Relaxed surfaces of HfGa3 (I4/mmm)

Miller indices refer to the conventional cell with roughly a = 3.9 Å, c = 9.0 Å. A slab's termination, or an adsorbate's site, needn't be the most stable one. Unless it was free, the lattice is the bulk crystal's, which may come from another functional.

A (101) slab (24 Ga and 8 Hf atoms), relaxed in r2SCAN:
32
Lattice="5.272 0 0 -2.449 7.1807 0 0 0 29.1889" pbc="T T F"
Ga 2.222 5.306 7.754
Ga 2.797 2.956 8.372
Ga -1.137 6.754 8.413
Hf 0.036 4.238 9.218
Hf 3.853 0.459 9.253
Ga 1.162 1.652 9.989
Ga 2.643 5.148 10.31
Ga 3.882 2.629 10.973
Ga -0.12 6.261 11.029
Ga 5.082 0.097 11.931
Ga 1.19 3.655 11.921
Hf 2.462 1.13 12.789
Hf -1.415 4.674 12.827
Ga -0.179 2.137 13.709
Ga 1.23 5.742 13.704
Ga 2.409 3.189 14.593
Ga -1.371 6.766 14.596
Ga 3.665 0.638 15.48
Ga -0.193 4.213 15.485
Hf 1.024 1.645 16.399
Hf 2.452 5.281 16.362
Ga 3.676 2.677 17.258
Ga -0.152 6.3 17.268
Ga 4.877 0.145 18.215
Ga 1.158 3.694 18.16
Ga -1.605 4.808 18.879
Ga 2.324 1.123 19.2
Hf -0.366 2.316 19.936
Hf 1.002 5.717 19.971
Ga 2.175 3.202 20.776
Ga -1.759 6.999 20.817
Ga -1.184 4.65 21.435

A (101) slab (12 Ga and 4 Hf atoms), relaxed in r2SCAN with the first 6 atoms held:
16
Lattice="3.8579 0 0 -1.9289 4.9065 0 0 0 28.3021" pbc="T T F"
Ga 1.929 4.706 11.934
Hf 1.929 1.873 12.821
Ga 0 3.947 13.708
Ga 0 1.115 14.594
Ga 1.929 3.189 15.481
Hf 1.929 0.356 16.368
Ga 1.929 0.094 7.696
Ga 0 1.521 8.365
Hf 1.929 3.428 9.18
Ga 1.929 0.574 10.267
Ga 0 2.708 11.036
Ga 0 2.46 17.264
Ga 1.929 4.653 18.213
Ga 1.929 1.73 19.174
Hf 0 3.741 19.937
Ga 0 0.815 20.747

A (112) slab (21 Ga and 7 Hf atoms), relaxed in r2SCAN:
28
Lattice="5.272 0 0 0 5.4558 0 0 0 29.0061" pbc="T T F"
Ga 0.403 2.728 7.308
Ga 2.642 1.275 7.477
Ga 2.642 4.18 7.477
Hf 5.261 0 7.64
Hf 3.913 2.728 9.653
Ga 3.739 0 9.846
Ga 1.22 1.354 9.857
Ga 1.22 4.101 9.857
Ga 2.505 2.728 12.131
Hf 2.445 0 12.193
Ga 5.09 1.359 12.165
Ga 5.09 4.097 12.165
Ga 1.038 0 14.503
Ga 3.674 1.357 14.503
Hf 1.038 2.728 14.503
Ga 3.674 4.098 14.503
Hf 4.902 0 16.813
Ga 2.257 1.359 16.841
Ga 2.257 4.097 16.841
Ga 4.842 2.728 16.875
Ga 0.855 1.354 19.149
Ga 0.855 4.101 19.149
Ga 3.608 0 19.16
Hf 3.434 2.728 19.353
Hf 2.086 0 21.366
Ga 4.705 1.275 21.529
Ga 4.705 4.18 21.529
Ga 1.672 2.728 21.698

A (001) slab (9 Ga and 3 Hf atoms), relaxed in r2SCAN with the first 4 atoms held:
12
Lattice="3.8579 0 0 0 3.8579 0 0 0 26.2785" pbc="T T F"
Ga 1.929 0 12.011
Ga 0 1.929 12.011
Ga 0 0 14.267
Hf 1.929 1.929 14.267
Ga 1.929 0 7.521
Ga 0 1.929 7.521
Ga 1.929 1.929 9.727
Hf 0 0 9.768
Ga 1.929 0 16.571
Ga 0 1.929 16.571
Hf 0 0 18.73
Ga 1.929 1.929 19.156

A (110) slab (36 Ga and 12 Hf atoms), relaxed in r2SCAN:
48
Lattice="5.4558 0 0 0 9.0228 0 0 0 31.3675" pbc="T T F"
Ga 1.364 2.256 7.729
Ga 4.092 2.256 7.729
Ga 0 4.54 8.589
Ga 2.728 8.994 8.589
Hf 0 0.119 8.965
Hf 2.728 4.393 8.965
Ga 1.364 6.767 9.718
Ga 4.092 6.767 9.718
Ga 1.364 2.256 10.369
Ga 4.092 2.256 10.369
Hf 0 4.531 11.558
Ga 2.728 4.708 11.602
Ga 0 8.826 11.602
Hf 2.728 9.003 11.558
Ga 1.364 6.767 12.868
Ga 4.092 6.767 12.868
Ga 1.364 2.256 13.012
Ga 4.092 2.256 13.012
Hf 0 0.001 14.323
Ga 2.728 0.02 14.309
Ga 0 4.492 14.309
Hf 2.728 4.51 14.323
Ga 1.364 6.767 15.619
Ga 4.092 6.767 15.619
Ga 1.364 2.256 15.749
Ga 4.092 2.256 15.749
Hf 0 4.513 17.044
Hf 2.728 9.022 17.044
Ga 2.728 4.531 17.058
Ga 0 9.003 17.058
Ga 1.364 6.767 18.356
Ga 4.092 6.767 18.356
Ga 1.364 2.256 18.5
Ga 4.092 2.256 18.5
Hf 0 0.019 19.809
Ga 2.728 0.197 19.765
Ga 0 4.315 19.765
Hf 2.728 4.492 19.809
Ga 1.364 6.767 20.999
Ga 4.092 6.767 20.999
Ga 1.364 2.256 21.649
Ga 4.092 2.256 21.649
Hf 0 4.63 22.403
Hf 2.728 8.904 22.403
Ga 0 0.029 22.779
Ga 2.728 4.483 22.779
Ga 1.364 6.767 23.639
Ga 4.092 6.767 23.639

A (213) slab (42 Ga and 14 Hf atoms), relaxed in r2SCAN:
56
Lattice="8.6264 0 0 -1.7253 10.402 0 0 0 25.4758" pbc="T T F"
Ga 0.11 3.855 7.801
Ga 6.918 5.535 7.866
Ga -0.892 9.39 7.961
Hf 0.657 6.913 8.343
Hf 1.683 1.648 8.373
Ga 1.669 9.566 8.542
Ga 2.413 4.643 8.64
Ga 3.415 7.315 8.741
Ga 4.431 1.542 8.913
Ga 5.057 4.894 9.321
Ga 4.447 10.042 9.311
Hf 6.917 2.593 9.715
Hf 6.083 7.701 9.682
Ga 8.578 0.236 10.113
Ga -0.779 5.396 10.28
Ga 0.831 3.064 10.483
Ga -0.021 8.388 10.469
Ga 2.561 0.6 10.903
Ga 1.733 5.898 10.885
Hf 3.463 3.376 11.029
Hf 2.598 8.642 11.227
Ga 4.306 6.257 11.553
Ga 5.179 1.015 11.66
Ga 6.004 3.892 11.956
Ga 5.16 9.119 11.995
Ga 7.76 1.483 12.365
Ga 6.883 6.687 12.369
Hf 0.002 4.274 12.724
Hf -0.865 9.512 12.751
Ga 1.729 1.901 13.111
Ga 0.88 7.099 13.106
Ga 2.603 4.667 13.481
Ga 1.76 9.893 13.52
Ga 4.31 2.369 13.816
Ga 3.457 7.528 13.922
Hf 5.166 5.144 14.248
Hf 6.026 0.007 14.447
Ga 6.928 2.783 14.572
Ga 6.031 7.888 14.591
Ga 0.032 0.319 14.993
Ga -0.842 5.398 15.007
Ga -0.084 8.39 15.196
Ga 0.911 3.148 15.363
Hf 2.572 0.79 15.761
Hf 1.681 6.084 15.794
Ga 3.316 3.744 16.165
Ga 2.707 8.892 16.155
Ga 5.058 1.842 16.563
Ga 4.349 6.471 16.735
Ga 5.35 9.142 16.836
Ga 6.095 4.22 16.934
Hf 7.806 1.735 17.103
Hf 7.107 6.872 17.132
Ga 0.029 4.396 17.515
Ga 0.846 8.25 17.61
Ga -0.973 9.931 17.675

A (100) slab (42 Ga and 14 Hf atoms), relaxed in r2SCAN:
56
Lattice="7.7157 0 0 0 9.0228 0 0 0 26.5736" pbc="T T F"
Ga 3.862 5.38 7.339
Ga 1.939 6.984 7.31
Ga 5.784 6.984 7.31
Ga 0.004 5.406 7.352
Ga 1.935 2.119 7.504
Ga 5.789 2.119 7.504
Hf 0.004 8.966 7.527
Hf 3.862 8.967 7.53
Hf 1.931 4.542 9.247
Hf 5.793 4.542 9.247
Ga 0.004 2.282 9.285
Ga 3.862 2.293 9.291
Ga 1.932 0.082 9.44
Ga 5.791 0.082 9.44
Ga 0.004 6.824 9.541
Ga 3.862 6.827 9.524
Ga 0.004 4.387 11.248
Ga 3.862 4.453 11.25
Ga 1.934 2.243 11.325
Ga 5.789 2.243 11.325
Ga 1.932 6.694 11.347
Ga 5.791 6.694 11.347
Hf 0.004 8.997 11.366
Hf 3.862 9.003 11.361
Ga 0.004 2.23 13.258
Ga 3.862 2.224 13.253
Hf 1.933 4.47 13.257
Hf 5.79 4.47 13.257
Ga 0.004 6.696 13.277
Ga 3.862 6.686 13.287
Ga 1.935 8.943 13.265
Ga 5.789 8.943 13.265
Ga 1.942 2.237 15.184
Ga 5.782 2.237 15.184
Ga 1.916 6.685 15.202
Ga 5.807 6.685 15.202
Hf 0.004 8.958 15.169
Hf 3.862 8.997 15.169
Ga 3.862 4.388 15.263
Ga 0.004 4.508 15.261
Ga 0.004 2.121 16.989
Ga 3.862 6.799 16.987
Ga 1.932 8.964 17.08
Ga 5.791 8.964 17.08
Ga 3.862 2.276 17.229
Ga 0.004 6.643 17.238
Hf 1.932 4.459 17.273
Hf 5.792 4.459 17.273
Hf 3.862 8.926 18.984
Hf 0.004 9.021 18.985
Ga 2.026 2.012 19.088
Ga 5.697 2.012 19.088
Ga 1.842 6.914 19.098
Ga 5.882 6.914 19.098
Ga 0.004 3.504 19.169
Ga 3.862 5.418 19.166
